Relaxed surfaces of ZnGa3ON3 (Pmn21)

Miller indices refer to the conventional cell with roughly a = 3.2 Å, b = 11.1 Å, c = 5.2 Å. A slab's termination, or an adsorbate's site, needn't be the most stable one. Unless it was free, the lattice is the bulk crystal's, which may come from another functional.

A (010) slab (18 Ga, 18 N, 6 O and 6 Zn atoms), relaxed in r2SCAN:
48
Lattice="5.1926 0 0 0 9.5666 0 0 0 26.1394" pbc="T T F"
O 3.145 0 6.963
Zn 4.979 0 7.329
Zn 2.491 1.385 8.121
O 0.595 1.568 8.079
O 0.595 7.999 8.079
Zn 2.491 8.181 8.121
Ga 0.006 1.602 9.867
N 3.279 1.593 9.884
N 3.283 4.783 9.879
Ga 0.006 7.964 9.867
N 3.279 7.973 9.884
Ga 5.089 4.783 10.134
Ga 2.643 3.213 10.72
Ga 2.643 6.354 10.72
N 0.677 0 10.773
Ga 2.634 0 10.801
N 0.693 3.182 10.756
N 0.693 6.384 10.756
Ga 0.044 0 12.623
N 3.278 0 12.64
Ga 0.034 3.169 12.63
N 3.276 3.186 12.608
Ga 0.034 6.398 12.63
N 3.276 6.38 12.608
N 0.679 1.597 13.531
Ga 2.63 1.614 13.509
N 0.681 4.783 13.499
Ga 2.64 4.783 13.517
N 0.679 7.97 13.531
Ga 2.63 7.952 13.509
Ga 0.038 4.783 15.338
Ga 0.047 1.571 15.42
N 3.289 1.601 15.383
N 3.273 4.783 15.366
Ga 0.047 7.996 15.42
N 3.289 7.966 15.383
Ga 2.493 0 16.005
N 0.687 0 16.26
N 0.683 3.19 16.255
Ga 2.602 3.181 16.273
N 0.683 6.377 16.255
Ga 2.602 6.386 16.273
Zn 5.087 3.398 18.018
Zn 5.087 6.169 18.018
O 3.191 3.216 18.06
O 3.191 6.351 18.06
Zn 2.383 4.783 18.81
O 0.549 4.783 19.177
